Relaxed structures from a DFT study of AlMe2Cl adsorbed on β-Si3N4(10-10) with 4.5 NH2 and 4.5 NH per nm²

They can include metastable forms and reference structures, such as a clean host or a free molecule. Learned potentials proposed many of the starting structures, and made any amorphous part.

A slab (AlC2ClH36N54Si36), relaxed in r2SCAN+rVV10 with the first 48 atoms held:
130
Lattice="11.5584 0 0 -1.5723 11.451 0 0 0 30" pbc="T T F"
H 10.957 0.417 5
H 8.768 2.325 5
H 6.58 4.234 5
H 4.391 6.143 5
H 2.203 8.051 5
H 0.014 9.96 5
H 4.838 0.961 6.159
H 2.649 2.869 6.159
H 0.461 4.778 6.159
H 9.831 6.686 6.159
H 7.642 8.595 6.159
H 5.454 10.504 6.159
Si 10.872 0.317 6.477
Si 8.683 2.225 6.477
Si 6.495 4.134 6.477
Si 4.306 6.042 6.477
Si 2.118 7.951 6.477
Si -0.071 9.859 6.477
N 5.232 0.477 6.955
N 9.247 0.663 6.975
N 3.044 2.386 6.955
N 7.058 2.571 6.975
N 0.855 4.294 6.955
N 4.87 4.48 6.975
N 10.225 6.203 6.955
N 2.681 6.388 6.975
N 8.037 8.111 6.955
N 0.493 8.297 6.975
N 5.848 10.02 6.955
N 9.863 10.205 6.975
N 0.355 1.511 7.179
N 9.725 3.42 7.179
N 7.536 5.328 7.179
N 5.348 7.237 7.179
N 3.159 9.145 7.179
N 0.971 11.054 7.179
Si 1.998 1.187 7.629
Si -0.191 3.095 7.629
Si 9.18 5.003 7.629
Si 6.991 6.912 7.629
Si 4.803 8.82 7.629
Si 2.614 10.729 7.629
Si 6.138 1.516 7.997
Si 3.95 3.425 7.997
Si 1.761 5.333 7.997
Si -0.427 7.242 7.997
Si 8.943 9.15 7.997
Si 6.754 11.059 7.997
N 7.254 0.598 8.943
N 5.062 2.504 8.94
N 2.878 4.426 8.947
N 10.055 8.229 8.945
N 7.868 10.14 8.945
N 0.695 6.329 8.95
N 2.123 1.279 9.359
N -0.07 3.186 9.361
N 9.299 5.095 9.361
N 7.11 6.997 9.357
N 4.917 8.901 9.355
N 2.728 10.816 9.353
Si 3.242 0.36 10.31
Si 1.056 2.272 10.314
Si 10.427 4.184 10.317
Si 8.241 6.093 10.317
Si 6.065 8.009 10.306
Si 3.868 9.918 10.3
Si 7.391 0.734 10.666
Si 5.193 2.632 10.658
Si 3.008 4.556 10.671
Si 0.824 6.47 10.677
Si 10.187 8.38 10.669
Si 8.005 10.294 10.67
N 9.03 0.426 11.141
N 6.83 2.313 11.133
N 4.65 4.214 11.118
N 0.271 8.05 11.131
N 9.645 9.964 11.13
N 2.474 6.143 11.18
N 4.145 1.437 11.308
N 1.971 3.346 11.301
N -0.204 5.25 11.289
N 9.152 7.168 11.282
N 6.958 9.091 11.275
N 4.766 10.991 11.272
N 0.172 1.244 11.391
N 9.53 3.164 11.403
N 7.348 5.068 11.413
N 5.175 6.97 11.391
N 2.97 8.891 11.378
N 0.787 10.785 11.391
Si 5.697 5.381 11.834
Si 3.549 7.34 11.82
Si 1.331 9.207 11.849
Si 10.099 1.58 11.866
Si 7.888 3.474 11.85
Si -0.847 11.113 11.862
H 2.306 2.908 12.148
H 4.475 0.996 12.157
H 0.005 4.907 12.215
H 9.185 6.977 12.273
H 6.935 8.945 12.274
H 4.794 10.781 12.264
N 7.737 3.158 13.538
N 5.375 5.176 13.53
N 10.062 1.313 13.571
N 3.525 7.298 13.611
N 1.265 8.904 13.552
N -0.908 10.824 13.56
H 6.874 7.557 13.669
H 5.225 4.216 13.806
H 6.909 2.698 13.88
H 3.783 6.338 13.875
H 2.553 7.509 13.888
H 0.319 8.995 13.906
H 9.172 1.572 13.981
H 9.75 11.059 13.965
H 10.796 1.789 14.08
H 1.856 9.533 14.091
H -0.178 11.266 14.105
H 8.116 3.786 14.23
H 6.014 5.609 14.184
Cl 4.142 10.472 14.507
C 6.583 8.06 14.597
H 7.122 9.014 14.623
Al 4.644 8.343 14.879
H 6.996 7.463 15.419
C 3.904 7.8 16.61
H 2.832 8.01 16.691
H 4.03 6.726 16.792
H 4.389 8.316 17.443

A slab (AlC2ClH36N54Si36), relaxed in r2SCAN+rVV10 with the first 48 atoms held:
130
Lattice="11.5584 0 0 -1.5723 11.451 0 0 0 30" pbc="T T F"
H 10.957 0.417 5
H 8.768 2.325 5
H 6.58 4.234 5
H 4.391 6.143 5
H 2.203 8.051 5
H 0.014 9.96 5
H 4.838 0.961 6.159
H 2.649 2.869 6.159
H 0.461 4.778 6.159
H 9.831 6.686 6.159
H 7.642 8.595 6.159
H 5.454 10.504 6.159
Si 10.872 0.317 6.477
Si 8.683 2.225 6.477
Si 6.495 4.134 6.477
Si 4.306 6.042 6.477
Si 2.118 7.951 6.477
Si -0.071 9.859 6.477
N 5.232 0.477 6.955
N 9.247 0.663 6.975
N 3.044 2.386 6.955
N 7.058 2.571 6.975
N 0.855 4.294 6.955
N 4.87 4.48 6.975
N 10.225 6.203 6.955
N 2.681 6.388 6.975
N 8.037 8.111 6.955
N 0.493 8.297 6.975
N 5.848 10.02 6.955
N 9.863 10.205 6.975
N 0.355 1.511 7.179
N 9.725 3.42 7.179
N 7.536 5.328 7.179
N 5.348 7.237 7.179
N 3.159 9.145 7.179
N 0.971 11.054 7.179
Si 1.998 1.187 7.629
Si -0.191 3.095 7.629
Si 9.18 5.003 7.629
Si 6.991 6.912 7.629
Si 4.803 8.82 7.629
Si 2.614 10.729 7.629
Si 6.138 1.516 7.997
Si 3.95 3.425 7.997
Si 1.761 5.333 7.997
Si -0.427 7.242 7.997
Si 8.943 9.15 7.997
Si 6.754 11.059 7.997
N 7.249 0.591 8.94
N 5.065 2.504 8.942
N 2.879 4.415 8.945
N 0.687 6.323 8.945
N 7.877 10.146 8.948
N 10.061 8.243 8.951
N 2.101 1.274 9.355
N -0.081 3.189 9.359
N 9.297 5.095 9.362
N 7.109 7.004 9.361
N 4.922 8.921 9.358
N 2.724 10.818 9.352
Si 3.25 0.378 10.301
Si 1.061 2.294 10.305
Si 10.424 4.191 10.319
Si 8.235 6.095 10.317
Si 6.046 8.007 10.314
Si 3.854 9.913 10.31
Si 7.38 0.734 10.656
Si 5.197 2.646 10.666
Si 3.028 4.56 10.669
Si 0.833 6.46 10.668
Si 10.198 8.375 10.678
Si 8.008 10.283 10.672
N 9.024 0.417 11.116
N 6.84 2.312 11.124
N 4.67 4.229 11.143
N 2.478 6.138 11.132
N 0.282 8.04 11.132
N 9.653 9.966 11.182
N 4.152 1.448 11.271
N 1.974 3.359 11.283
N -0.22 5.262 11.301
N 9.151 7.169 11.298
N 6.977 9.072 11.285
N 4.772 10.984 11.275
N 0.152 1.279 11.396
N 9.528 3.173 11.418
N 7.346 5.07 11.403
N 5.146 6.992 11.395
N 2.955 8.903 11.397
N 0.777 10.804 11.381
Si 10.063 1.582 11.839
Si 7.873 3.486 11.848
Si -0.839 11.17 11.824
Si 5.697 5.423 11.867
Si 3.501 7.33 11.865
Si 1.312 9.227 11.85
H 2.132 3.064 12.236
H 0.041 4.889 12.204
H 9.43 6.777 12.187
H 7.168 8.74 12.219
H 4.126 1.278 12.271
H 4.676 10.88 12.274
N 9.935 1.231 13.536
N 7.599 3.257 13.534
H 0.607 3.01 13.649
N 5.456 5.341 13.576
N 3.234 7.214 13.565
N 1.031 9.102 13.554
N -0.861 11.123 13.616
H 8.992 1.039 13.841
H 7.143 2.419 13.858
H 1.245 8.169 13.894
H -0.515 10.185 13.88
H 9.714 11.244 13.889
H 5.847 4.497 13.979
H 3.595 6.351 13.958
H 5.841 6.132 14.08
H 3.584 7.99 14.113
H 1.589 9.757 14.098
H 10.348 1.903 14.172
H 8.197 3.654 14.242
Cl 3.795 0.687 14.51
C 1.083 2.787 14.608
H 1.947 3.454 14.693
Al 1.618 0.902 14.889
H 0.385 3.102 15.394
C 1.19 0.089 16.619
H -0.063 10.494 16.68
H 0.114 0.104 16.827
H 1.676 0.613 17.448

A slab (H30N54Si36), relaxed in r2SCAN+rVV10 with the first 48 atoms held:
120
Lattice="11.5584 0 0 -1.5723 11.451 0 0 0 26" pbc="T T F"
H 10.957 0.417 5
H 8.768 2.325 5
H 6.58 4.234 5
H 4.391 6.143 5
H 2.203 8.051 5
H 0.014 9.96 5
H 4.838 0.961 6.159
H 2.649 2.869 6.159
H 0.461 4.778 6.159
H 9.831 6.686 6.159
H 7.642 8.595 6.159
H 5.454 10.504 6.159
Si 10.872 0.317 6.477
Si 8.683 2.225 6.477
Si 6.495 4.134 6.477
Si 4.306 6.042 6.477
Si 2.118 7.951 6.477
Si -0.071 9.859 6.477
N 5.232 0.477 6.955
N 9.247 0.663 6.975
N 3.044 2.386 6.955
N 7.058 2.571 6.975
N 0.855 4.294 6.955
N 4.87 4.48 6.975
N 10.225 6.203 6.955
N 2.681 6.388 6.975
N 8.037 8.111 6.955
N 0.493 8.297 6.975
N 5.848 10.02 6.955
N 9.863 10.205 6.975
N 0.355 1.511 7.179
N 9.725 3.42 7.179
N 7.536 5.328 7.179
N 5.348 7.237 7.179
N 3.159 9.145 7.179
N 0.971 11.054 7.179
Si 1.998 1.187 7.629
Si -0.191 3.095 7.629
Si 9.18 5.003 7.629
Si 6.991 6.912 7.629
Si 4.803 8.82 7.629
Si 2.614 10.729 7.629
Si 6.138 1.516 7.997
Si 3.95 3.425 7.997
Si 1.761 5.333 7.997
Si -0.427 7.242 7.997
Si 8.943 9.15 7.997
Si 6.754 11.059 7.997
N 7.25 0.6 8.947
N 5.063 2.507 8.943
N 2.874 4.42 8.944
N 0.689 6.327 8.948
N 10.053 8.232 8.944
N 7.865 10.14 8.945
N 2.127 1.272 9.358
N -0.062 3.178 9.358
N 9.304 5.083 9.359
N 7.116 6.99 9.358
N 4.929 8.898 9.358
N 2.743 10.815 9.355
Si 3.236 0.341 10.306
Si 1.05 2.253 10.308
Si 10.423 4.162 10.309
Si 8.231 6.069 10.31
Si 6.043 7.973 10.311
Si 3.853 9.883 10.305
Si 7.367 0.719 10.675
Si 5.177 2.62 10.668
Si 2.984 4.546 10.67
Si 0.811 6.451 10.679
Si 10.17 8.354 10.672
Si 7.982 10.263 10.672
N 8.999 0.387 11.149
N 4.615 4.191 11.136
N 0.242 8.021 11.146
N 9.614 9.929 11.146
N 6.81 2.295 11.154
N 2.447 6.119 11.169
N 4.137 1.411 11.316
N 1.954 3.323 11.312
N -0.227 5.23 11.308
N 9.133 7.139 11.307
N 2.946 8.841 11.342
N 6.94 9.052 11.301
N 4.749 10.96 11.307
N 0.155 1.207 11.361
N 9.526 3.117 11.363
N 7.332 5.029 11.374
N 5.153 6.923 11.369
N 0.766 10.749 11.355
Si 10.086 1.542 11.84
Si 7.899 3.452 11.845
Si 5.694 5.346 11.817
Si 1.327 9.177 11.836
Si -0.859 11.083 11.839
Si 3.532 7.3 11.874
H 4.565 0.916 12.09
H 2.385 2.826 12.083
H 0.157 4.767 12.121
H 9.505 6.691 12.135
H 5.101 10.512 12.145
H 7.259 8.639 12.167
N 10.044 1.282 13.55
N 5.579 5.017 13.515
N 1.292 8.922 13.541
N -0.9 10.828 13.549
N 7.88 3.202 13.558
N 3.581 7.301 13.585
H 9.136 1.514 13.941
H 4.697 4.698 13.884
H 0.392 9.164 13.944
H 9.755 11.074 13.941
H 6.989 3.469 13.96
H 8.614 3.7 14.049
H 4.221 6.672 14.035
H 10.75 1.796 14.063
H 2.7 7.393 14.071
H 2.024 9.401 14.052
H -0.183 11.33 14.06
H 6.087 5.571 14.189
